Relaxed structures: In0.3125Ga0.6875As0.75Sb0.25/GaAs0.0625Sb0.9375 on InP(001)

Each layer is strained to the substrate's lattice, and an alloy is one quasirandom cell.

A superlattice of the two layers (As20Ga39In9Sb28), relaxed in r2SCAN:
96
Lattice="8.3226 0 0 0 8.3226 0 0 0 36.5211" pbc="T T T"
Ga 4.055 4.145 0.611
Ga 0.106 4.174 0.642
Ga 4.171 -0.001 0.657
In 8.278 8.293 0.769
As 2.21 0.016 2.085
As 2.097 4.129 2.085
Sb 6.221 4.23 2.122
As 6.076 8.249 2.189
In 2.206 6.254 3.617
In 2.133 2.044 3.71
Ga 6.083 6.338 3.696
In 6.194 1.989 3.778
Sb 8.239 6.384 5.15
As 0.019 1.898 5.251
As 4.219 6.285 5.295
As 4.146 2.056 5.387
In 8.309 4.077 6.629
Ga 4.176 4.189 6.617
Ga 4.164 8.321 6.791
Ga 0.001 0.046 6.851
As 2.094 0.006 8.21
As 6.232 0.018 8.228
Sb 2.179 4.171 8.259
Sb 6.143 4.157 8.281
Ga 2.126 1.977 9.699
Ga 6.203 1.986 9.716
Ga 6.216 6.348 9.696
Ga 2.11 6.36 9.687
As 0 2.11 11.018
As 0.009 6.219 10.999
As 4.167 2.009 11.12
As 4.154 6.313 11.105
Ga 0.053 4.177 12.384
Ga 4.111 4.157 12.391
Ga 4.169 0.001 12.559
In 8.294 8.311 12.574
As 2.089 4.138 13.773
Sb 6.234 4.229 13.944
As 2.182 0.023 13.953
As 6.121 8.257 14.052
In 2.182 6.195 15.387
In 2.103 2.126 15.479
Ga 6.123 6.324 15.531
In 6.225 2.007 15.623
Sb 8.273 6.268 17.014
As 0.05 2.054 17.115
As 4.116 2.082 17.148
As 4.2 6.252 17.055
Ga 4.174 4.184 18.432
Ga 8.311 4.088 18.462
Ga 4.078 8.313 18.493
Ga 0.112 0.069 18.565
As 2.11 0.003 20.007
Sb 6.238 0.016 20.007
Sb 6.235 4.145 20.026
Sb 2.089 4.176 19.993
Ga 2.107 1.998 21.469
Ga 2.081 6.342 21.478
Ga 6.222 2.074 21.592
Ga 6.248 6.249 21.557
Sb 0.031 2.065 23.08
Sb 4.134 2.068 23.124
Sb 0.022 6.262 23.093
Sb 4.146 6.26 23.092
Ga 0.019 4.16 24.648
Ga 0.004 0.005 24.673
Ga 4.146 4.172 24.666
Ga 4.16 8.316 24.688
Sb 6.249 -0.001 26.238
Sb 2.078 4.164 26.246
Sb 6.249 4.163 26.238
Sb 2.076 8.319 26.243
Ga 2.078 2.077 27.804
Ga 6.247 2.066 27.818
Ga 2.077 6.245 27.81
Ga 6.248 6.256 27.823
Sb 0.013 2.059 29.389
Sb 4.151 2.05 29.376
Sb 0.014 6.261 29.394
Sb 4.15 6.268 29.382
Ga 0.005 4.159 30.921
Ga 4.156 4.156 30.889
Ga 4.083 0.001 31.011
Ga 0.085 8.321 31.01
As 2.082 0.005 32.465
Sb 2.096 4.15 32.468
Sb 6.226 4.16 32.456
Sb 6.246 8.315 32.514
Ga 2.097 6.339 33.922
Ga 2.084 1.976 33.957
Ga 6.239 2.101 34.042
Ga 6.223 6.211 34.056
Sb 0.042 6.194 35.52
Sb 0.019 2.115 35.562
Sb 4.143 2.052 35.576
Sb 4.117 6.255 35.585
